Relaxed structures from a DFT study of P on N's site next to interstitial Ga in GaN (P63mc)

They can include metastable forms, forms that only their symmetry keeps from distorting, and reference structures, such as a clean host or a free molecule. Many lattices were held, and may come from another functional. Learned potentials proposed many of the starting structures, and made any amorphous part.

A supercell with the defect (79 Ga, 77 N and 1 P atoms, charge +3), relaxed in r2SCAN:
157
Lattice="11.1438 -2.7574 5.1846 -1.592 -8.2721 10.3692 6.3679 -5.5148 -10.3692" pbc="T T T"
N 8.052 -6.385 -8.332
Ga 6.54 -7.257 -7.622
N 6.377 -7.351 -5.757
N 9.557 -7.357 -5.795
N 12.732 -7.348 -5.822
N 4.775 -4.609 -5.821
Ga 9.528 -9.191 -5.169
Ga 11.14 -6.423 -5.17
Ga 6.37 -9.203 -5.145
Ga 4.772 -6.425 -5.146
Ga 7.988 -6.419 -5.134
N 6.365 -9.192 -3.214
N 9.533 -9.193 -3.23
N 12.686 -9.174 -3.232
N 15.868 -9.227 -3.191
N 4.779 -6.431 -3.214
N 7.956 -6.436 -3.209
N 11.135 -6.43 -3.222
N 3.197 -3.669 -3.236
N 6.368 -3.67 -3.228
Ga 4.781 -10.117 -2.581
Ga 7.952 -10.114 -2.582
Ga 11.101 -10.108 -2.582
Ga 6.367 -7.355 -2.575
Ga 9.542 -7.358 -2.59
Ga 12.721 -7.332 -2.591
Ga 15.919 -7.298 -2.562
Ga 4.782 -4.59 -2.584
Ga 7.947 -4.601 -2.589
Ga 14.177 -10.037 -2.451
N 6.415 -12.828 -0.628
N 4.794 -10.114 -0.637
N 7.973 -10.092 -0.639
N 11.144 -10.106 -0.639
N 14.318 -10.115 -0.574
N 3.225 -7.394 -0.646
N 6.375 -7.352 -0.627
N 9.545 -7.357 -0.645
N 12.753 -7.366 -0.648
N 4.794 -4.593 -0.637
N 7.95 -4.602 -0.645
N 11.144 -4.595 -0.629
N 3.252 -1.831 -0.633
Ga 11.147 -6.462 -0.059
Ga 14.321 -11.958 0.043
Ga 4.814 -11.929 0.005
Ga 8.004 -11.908 0.003
Ga 11.155 -11.939 -0.002
Ga 3.204 -9.213 -0.002
Ga 6.377 -9.191 -0.006
Ga 9.554 -9.185 0.001
Ga 12.71 -9.187 0.032
Ga 4.784 -6.432 -0.01
Ga 7.961 -6.434 -0.006
Ga 14.329 -6.431 -0.001
Ga 3.231 -3.666 0.005
Ga 6.376 -3.67 -0.007
Ga 1.808 -0.805 0.113
N 11.148 -11.943 1.945
N 3.183 -9.2 1.948
N 6.363 -9.209 1.945
N 11.153 -6.487 1.892
N 1.584 -6.438 1.944
N 4.756 -6.43 1.941
N 9.505 -3.644 1.891
N 9.575 -14.697 1.953
N 4.781 -11.971 1.955
N 14.333 -11.959 1.97
N 7.978 -11.936 1.954
N 9.553 -9.197 1.955
N 12.739 -9.21 1.963
N 7.952 -6.436 1.971
N 3.168 -3.665 1.954
N 6.351 -3.667 1.951
Ga 11.121 -4.608 2.299
Ga 6.332 -7.372 2.533
Ga 9.553 -7.366 2.547
Ga 12.769 -7.371 2.538
Ga 7.94 -4.584 2.545
Ga 9.563 -12.86 2.594
Ga 12.729 -12.853 2.595
Ga 6.402 -12.809 2.639
Ga 4.77 -10.113 2.589
Ga 7.962 -10.106 2.588
Ga 11.142 -10.114 2.593
Ga 14.338 -10.122 2.596
Ga 3.182 -7.368 2.591
Ga 1.641 -4.632 2.622
Ga 4.769 -4.6 2.582
Ga 3.256 -1.842 2.638
Ga 6.382 -1.828 2.587
N 14.288 -15.447 4.498
N 9.546 -12.866 4.548
N 12.717 -12.814 4.541
N 1.6 -10.121 4.531
N 4.757 -10.13 4.538
N 7.934 -10.134 4.541
N 11.136 -10.1 4.549
N 12.876 -7.476 4.5
N 3.159 -7.362 4.538
N 6.277 -7.402 4.498
N 9.513 -7.415 4.547
N 1.574 -4.597 4.547
N 4.732 -4.603 4.535
N 7.874 -4.59 4.545
N 6.361 -12.868 4.573
P 11.109 -4.613 4.568
Ga 7.817 -6.511 5.011
Ga 11.275 -6.823 5.115
Ga 9.274 -3.371 5.118
Ga 12.673 -14.611 5.185
Ga 4.77 -11.953 5.2
Ga 7.955 -11.963 5.198
Ga 11.123 -11.936 5.189
Ga 9.513 -9.262 5.188
Ga 12.789 -9.298 5.181
Ga 3.178 -9.197 5.183
Ga 6.34 -9.234 5.172
Ga 1.582 -6.442 5.194
Ga 4.723 -6.433 5.173
Ga 6.275 -3.663 5.187
Ga 9.648 -5.464 6.306
N 12.735 -14.717 7.129
N 7.952 -11.959 7.146
N 11.143 -11.963 7.138
N 3.19 -9.186 7.133
N 6.381 -9.178 7.12
N 9.547 -9.241 7.136
N 1.6 -6.434 7.14
N 4.791 -6.423 7.122
N 8.069 -6.372 7.081
N 11.091 -6.465 7.179
Ga 9.545 -12.868 7.781
Ga 12.739 -12.868 7.773
Ga 1.601 -10.105 7.775
Ga 4.775 -10.107 7.772
Ga 7.941 -10.136 7.778
Ga 11.155 -10.14 7.778
Ga 0.018 -7.363 7.785
Ga 3.188 -7.354 7.776
Ga 6.338 -7.366 7.763
Ga 9.543 -7.522 7.921
N 4.809 -10.107 9.718
N 7.967 -10.093 9.719
N 11.144 -10.107 9.72
N 3.206 -7.345 9.726
N 6.389 -7.334 9.697
N 9.546 -7.37 9.798
Ga 7.933 -11.935 10.311
Ga 11.167 -11.945 10.33
Ga 3.247 -9.178 10.369
Ga 6.378 -9.178 10.355
Ga 9.561 -9.228 10.404
N 11.165 -11.943 12.283
N 6.363 -9.167 12.303
N 9.572 -9.201 12.339
Ga 7.954 -10.075 12.905
